Relaxed structures: Pca21 ZrO2(100) on Fm-3m Cs2PtCl6(100)

2 cells of ZrO2(100) on 1 of Cs2PtCl6(100), with [01-1] along [011]; the film is strained by +0.2% and −0.2% in the plane and +0.2% along its normal. The learned potential PET-MAD placed the film on the substrate, for up to three pairs of terminations. DFT then relaxed up to 6 Å on each side of the interface, with the rest of the substrate held and the rest of the film rigid, and the same atoms of each slab alone.

The interface (24 Cl, 8 Cs, 56 O, 4 Pt and 28 Zr atoms), relaxed in r2SCAN+rVV10:
120
Lattice="7.1792 0 0 0 7.1792 0 0 0 53.76" pbc="T T F"
Cl 3.586 3.583 6.947
Cs 3.584 7.176 7.059
Cl 1.931 1.933 9.315
Cl 5.252 1.936 9.31
Pt 3.591 3.585 9.299
Cl 1.926 5.231 9.309
Cl 5.25 5.236 9.307
Cl 3.592 3.588 11.633
Cs 0.002 3.587 11.856
Cs 3.591 7.175 11.912
Cl 7.177 7.177 12.11
Pt 0 0 14.45
Cl 1.654 1.654 14.45
Cl 5.526 1.654 14.45
Cl 1.654 5.526 14.45
Cl 5.526 5.526 14.45
Cl 0 0 16.789
Cs 3.59 0 16.988
Cs 0 3.59 16.988
Cl 3.59 3.59 17.188
Cl 1.936 1.936 19.526
Cl 5.243 1.936 19.526
Pt 3.59 3.59 19.526
Cl 1.936 5.243 19.526
Cl 5.243 5.243 19.526
Cl 3.587 3.589 21.864
Cs 7.175 3.589 22.076
Cs 3.568 7.178 22.103
Cl 7.175 0 22.336
Cl 1.637 1.627 24.648
Cl 5.462 1.622 24.593
Cl 5.469 5.545 24.587
Cl 1.642 5.553 24.646
Pt 7.142 7.176 24.648
Cs 7.089 3.577 26.753
Cl 7.079 7.171 27.045
O 5.082 2.318 28.886
O 1.805 5.135 28.879
O 5 5.802 28.959
O 1.433 1.755 29.051
Zr 1.575 6.952 29.725
Zr 5.193 0.503 29.758
Zr 5.031 4.085 29.907
Zr 1.572 3.458 30.016
O 3.309 0.395 30.552
O 6.886 3.982 30.605
O 6.997 0.005 30.776
O 3.388 3.591 31.038
O 5.24 1.741 31.493
O 1.647 5.492 31.453
O 5.023 5.521 31.707
O 1.435 2.167 31.81
Zr 3.411 1.71 32.402
Zr 6.99 5.322 32.367
Zr 6.892 1.647 32.703
Zr 3.281 5.197 32.709
O 2.812 0.005 33.281
O 6.402 3.601 33.283
O 3.235 3.334 33.735
O 6.821 6.941 33.673
O 5.036 1.56 34.037
O 1.439 5.144 34.021
O 0.939 1.815 34.491
O 4.529 5.405 34.491
Zr 5.114 3.402 35.033
Zr 1.525 6.991 35.033
Zr 1.646 3.523 35.355
Zr 5.235 7.113 35.355
O 3.23 0.518 35.899
O 6.82 4.108 35.899
O 7.092 0.015 36.417
O 3.503 3.604 36.417
O 5.299 1.81 36.613
O 1.71 5.4 36.613
O 1.435 2.313 37.131
O 5.025 5.903 37.131
Zr 3.44 1.728 37.673
Zr 7.03 5.317 37.673
Zr 6.91 1.608 37.998
Zr 3.321 5.197 37.998
O 2.736 0.021 38.541
O 6.325 3.61 38.541
O 3.244 3.334 39.059
O 6.834 6.923 39.059
O 5.039 1.538 39.253
O 1.449 5.128 39.253
O 0.939 1.815 39.772
O 4.529 5.405 39.772
Zr 5.114 3.402 40.314
Zr 1.525 6.991 40.314
Zr 1.646 3.523 40.637
Zr 5.235 7.113 40.637
O 3.23 0.518 41.181
O 6.82 4.108 41.181
O 7.085 0.017 41.641
O 3.495 3.607 41.641
O 5.286 1.804 41.969
O 1.697 5.394 41.969
O 1.454 2.256 42.382
O 5.044 5.846 42.382
Zr 3.411 1.739 42.981
Zr 7 5.328 42.981
Zr 6.925 1.634 43.266
Zr 3.335 5.224 43.266
O 2.918 0.001 43.89
O 6.508 3.59 43.89
O 3.284 3.4 44.214
O 6.874 6.989 44.214
O 5.092 1.61 44.754
O 1.503 5.2 44.754
O 1.195 1.762 45.007
O 4.784 5.351 45.007
Zr 5.107 3.482 45.708
Zr 1.517 7.072 45.708
Zr 1.615 3.496 45.863
Zr 5.204 7.086 45.863
O 6.884 3.581 46.634
O 3.294 7.171 46.634
O 3.364 3.441 46.811
O 6.953 7.03 46.811

The strained slab of Pca21 ZrO2(100) alone (56 O and 28 Zr atoms), relaxed in r2SCAN+rVV10:
84
Lattice="7.1792 0 0 0 7.1792 0 0 0 32" pbc="T T F"
O 5.095 2.294 7.049
O 1.728 5.188 7.042
O 5.109 5.873 7.091
O 1.322 1.651 7.192
Zr 5.194 0.527 7.977
Zr 5.045 4.101 7.998
Zr 1.559 6.939 7.989
Zr 1.52 3.425 8.088
O 3.314 0.388 8.744
O 6.874 3.974 8.755
O 6.974 0.019 9.055
O 3.356 3.591 9.085
O 1.625 5.466 9.632
O 5.221 1.793 9.677
O 5.007 5.487 9.842
O 1.419 2.174 9.931
Zr 6.969 5.306 10.54
Zr 3.384 1.727 10.553
Zr 6.884 1.627 10.863
Zr 3.272 5.199 10.854
O 2.8 0.007 11.428
O 6.403 3.59 11.451
O 3.228 3.343 11.871
O 6.806 6.927 11.852
O 5.024 1.555 12.199
O 1.436 5.141 12.185
O 0.934 1.811 12.647
O 4.523 5.401 12.647
Zr 5.109 3.397 13.189
Zr 1.519 6.987 13.189
Zr 1.64 3.519 13.512
Zr 5.23 7.108 13.512
O 3.225 0.514 14.056
O 6.814 4.103 14.056
O 7.087 0.011 14.573
O 3.497 3.6 14.573
O 5.293 1.806 14.769
O 1.704 5.395 14.769
O 1.43 2.309 15.287
O 5.019 5.899 15.287
Zr 3.435 1.723 15.829
Zr 7.024 5.313 15.829
Zr 6.904 1.603 16.154
Zr 3.315 5.193 16.154
O 2.73 0.016 16.697
O 6.32 3.606 16.697
O 3.239 3.329 17.215
O 6.828 6.919 17.215
O 5.033 1.533 17.409
O 1.444 5.123 17.409
O 0.934 1.811 17.928
O 4.523 5.401 17.928
Zr 5.109 3.397 18.47
Zr 1.519 6.987 18.47
Zr 1.64 3.519 18.793
Zr 5.23 7.108 18.793
O 3.225 0.514 19.337
O 6.814 4.103 19.337
O 7.079 0.013 19.797
O 3.489 3.602 19.797
O 5.281 1.8 20.125
O 1.691 5.39 20.125
O 1.448 2.252 20.538
O 5.038 5.841 20.538
Zr 3.405 1.734 21.138
Zr 6.995 5.324 21.138
Zr 6.919 1.63 21.422
Zr 3.329 5.219 21.422
O 6.502 3.586 22.047
O 2.913 7.175 22.047
O 3.279 3.395 22.37
O 6.868 6.985 22.37
O 5.087 1.606 22.91
O 1.497 5.195 22.91
O 1.189 1.757 23.163
O 4.779 5.347 23.163
Zr 5.101 3.478 23.864
Zr 1.512 7.067 23.864
Zr 1.609 3.492 24.019
Zr 5.199 7.082 24.019
O 6.878 3.576 24.79
O 3.289 7.166 24.79
O 3.358 3.436 24.967
O 6.948 7.026 24.967
